Relaxed structures from a DFT study of Mo substituting for Al at the Σ5 (310)[001] symmetric tilt grain boundary in CsCl-type NiAl

They can include metastable forms and reference structures, such as a clean host or a free molecule. Learned potentials proposed many of the starting structures, and made any amorphous part.

A bicrystal and its third vector (Al83MoNi84), relaxed in r2SCAN:
168
Lattice="8.5913 0 0 0 9.056 0 0 0.0001 26.1632" pbc="T T T"
Ni 0.003 1.009 0.001
Ni 2.864 1.009 0.001
Ni 5.729 1.013 0.001
Al 1.433 5.397 0.001
Al 4.298 5.393 0.001
Al 7.16 5.393 0.001
Ni 0.001 7.196 1.181
Ni 2.866 7.196 1.181
Ni 5.729 7.195 1.18
Al 1.433 2.708 1.276
Al 4.296 2.711 1.275
Al 7.162 2.711 1.275
Al 1.433 0 1.853
Al 4.297 0 1.851
Al 7.161 0 1.851
Ni 0.003 4.57 2.006
Ni 2.864 4.57 2.006
Ni 5.729 4.571 2.009
Al 1.433 6.338 2.912
Al 4.297 6.338 2.913
Al 7.161 6.338 2.913
Ni 0.002 1.765 2.972
Ni 2.865 1.765 2.972
Ni 5.729 1.765 2.965
Ni 0.002 8.172 3.736
Ni 2.865 8.172 3.736
Ni 5.729 8.171 3.732
Al 1.433 3.619 3.853
Al 4.297 3.619 3.851
Al 7.162 3.619 3.851
Al 1.434 0.889 4.74
Al 4.299 0.886 4.738
Al 7.159 0.886 4.738
Ni 0.004 5.438 4.721
Ni 2.863 5.438 4.721
Ni 5.729 5.439 4.727
Al 1.433 7.263 5.587
Al 4.296 7.263 5.588
Al 7.162 7.263 5.588
Ni 2.868 2.692 5.682
Ni 5.729 2.69 5.675
Ni 8.59 2.692 5.682
Al 1.433 4.522 6.537
Al 4.296 4.528 6.532
Al 7.162 4.528 6.532
Ni 5.729 9.047 6.539
Ni 0.003 9.052 6.535
Ni 2.864 9.052 6.535
Ni 0.005 6.358 7.39
Ni 2.862 6.358 7.39
Ni 5.729 6.36 7.397
Al 1.434 1.789 7.489
Al 4.297 1.779 7.484
Al 7.161 1.779 7.484
Ni 2.875 3.612 8.346
Ni 5.729 3.61 8.331
Ni 8.583 3.612 8.346
Al 1.433 8.163 8.338
Al 4.291 8.159 8.343
Al 7.167 8.159 8.343
Al 1.434 5.432 9.225
Al 4.302 5.444 9.212
Al 7.157 5.444 9.212
Ni 0.006 0.875 9.344
Ni 2.861 0.875 9.344
Ni 5.729 0.87 9.34
Ni 0.018 7.297 10.13
Ni 2.849 7.297 10.13
Ni 5.729 7.295 10.12
Al 1.434 2.725 10.162
Al 4.307 2.7 10.15
Al 7.151 2.7 10.15
Ni 2.915 4.464 11.038
Ni 8.543 4.464 11.038
Ni 5.729 4.487 11.057
Al 4.294 0.002 11.229
Al 7.165 0.002 11.23
Al 1.434 9.053 11.249
Al 1.434 6.28 11.831
Al 4.292 6.336 11.801
Al 7.167 6.336 11.801
Ni 0.018 1.886 11.894
Ni 2.849 1.886 11.894
Ni 5.729 1.864 11.899
Al 4.286 3.655 13.082
Al 7.173 3.655 13.082
Mo 1.433 3.813 13.082
Ni 5.729 8.032 13.082
Ni 2.884 8.052 13.082
Ni 8.574 8.053 13.082
Ni 0.018 1.886 14.271
Ni 2.849 1.886 14.271
Ni 5.729 1.864 14.266
Al 1.434 6.28 14.333
Al 4.292 6.336 14.363
Al 7.167 6.336 14.363
Al 4.294 0.002 14.935
Al 7.165 0.002 14.935
Al 1.433 9.053 14.915
Ni 2.915 4.464 15.127
Ni 5.729 4.487 15.107
Ni 8.543 4.464 15.127
Al 1.434 2.726 16.003
Al 4.307 2.701 16.014
Al 7.151 2.701 16.015
Ni 0.018 7.297 16.035
Ni 2.849 7.297 16.035
Ni 5.729 7.295 16.045
Ni 0.006 0.875 16.82
Ni 2.861 0.876 16.82
Ni 5.729 0.87 16.824
Al 1.434 5.432 16.939
Al 4.302 5.444 16.952
Al 7.157 5.444 16.952
Ni 2.875 3.613 17.819
Ni 5.729 3.611 17.833
Ni 8.584 3.613 17.819
Al 1.434 8.163 17.827
Al 4.291 8.159 17.822
Al 7.167 8.159 17.822
Al 1.434 1.789 18.675
Al 4.297 1.78 18.681
Al 7.161 1.78 18.681
Ni 0.005 6.358 18.774
Ni 2.862 6.358 18.774
Ni 5.729 6.36 18.767
Al 1.434 4.523 19.628
Al 4.296 4.528 19.633
Al 7.162 4.528 19.633
Ni 5.729 9.047 19.626
Ni 0.003 9.052 19.629
Ni 2.864 9.052 19.629
Ni 2.868 2.692 20.482
Ni 5.729 2.69 20.489
Ni 8.59 2.692 20.482
Al 1.434 7.263 20.578
Al 4.296 7.263 20.576
Al 7.162 7.263 20.576
Al 1.434 0.889 21.425
Al 4.3 0.886 21.427
Al 7.159 0.886 21.427
Ni 0.004 5.438 21.443
Ni 2.863 5.438 21.443
Ni 5.729 5.439 21.437
Al 1.434 3.619 22.312
Al 4.297 3.619 22.314
Al 7.162 3.619 22.314
Ni 0.002 8.172 22.429
Ni 2.865 8.172 22.429
Ni 5.729 8.171 22.433
Ni 0.002 1.765 23.193
Ni 2.865 1.765 23.193
Ni 5.729 1.765 23.199
Al 1.434 6.338 23.253
Al 4.297 6.338 23.252
Al 7.161 6.338 23.252
Ni 0.003 4.57 24.159
Ni 2.864 4.57 24.159
Ni 5.729 4.571 24.155
Al 1.434 0 24.311
Al 4.297 0 24.313
Al 7.161 0 24.313
Al 1.434 2.708 24.888
Al 4.296 2.711 24.89
Al 7.162 2.711 24.89
Ni 0.001 7.196 24.984
Ni 2.866 7.196 24.984
Ni 5.729 7.195 24.984

A bicrystal and its third vector (Al27MoNi28), relaxed in r2SCAN:
56
Lattice="2.8638 0 0 0 9.056 0.0002 0.0001 0.0007 26.2192" pbc="T T T"
Ni 0.001 1.009 0.002
Al 1.433 5.395 0
Ni 0.001 7.2 1.18
Al 1.433 2.71 1.278
Al 1.433 0.004 1.857
Ni 0.001 4.572 2.008
Al 1.433 6.341 2.91
Ni 0.001 1.767 2.977
Ni 0.001 8.177 3.737
Al 1.433 3.621 3.856
Al 1.433 0.891 4.749
Ni 0.001 5.446 4.716
Al 1.433 7.269 5.589
Ni 0.001 2.695 5.694
Al 1.433 4.536 6.527
Ni 0.001 9.05 6.554
Ni 0.001 6.369 7.389
Al 1.433 1.782 7.496
Ni 0.001 3.62 8.33
Al 1.433 8.154 8.364
Al 1.433 5.458 9.205
Ni 0.001 0.862 9.349
Al 1.433 2.707 10.155
Ni 0.001 7.294 10.172
Ni 0.001 4.469 10.982
Al 1.433 0.004 11.258
Ni 0.001 1.911 11.9
Al 1.433 6.279 11.86
Mo 1.433 3.798 13.11
Ni 0.001 8.096 13.111
Ni 0.001 1.911 14.32
Al 1.433 6.278 14.36
Al 1.433 0.003 14.963
Ni 0.001 4.468 15.238
Ni 0.001 7.293 16.049
Al 1.433 2.706 16.066
Ni 0.001 0.862 16.871
Al 1.433 5.457 17.015
Ni 0.001 3.619 17.89
Al 1.433 8.153 17.857
Al 1.433 1.781 18.725
Ni 0.001 6.368 18.831
Al 1.433 4.535 19.693
Ni 0.001 9.049 19.668
Ni 0.001 2.694 20.527
Al 1.433 7.268 20.631
Al 1.433 0.89 21.472
Ni 0.001 5.445 21.504
Al 1.433 3.62 22.365
Ni 0.001 8.176 22.484
Ni 0.001 1.766 23.244
Al 1.433 6.34 23.31
Ni 0.001 4.57 24.213
Al 1.433 0.003 24.365
Al 1.433 2.71 24.942
Ni 0.001 7.198 25.04
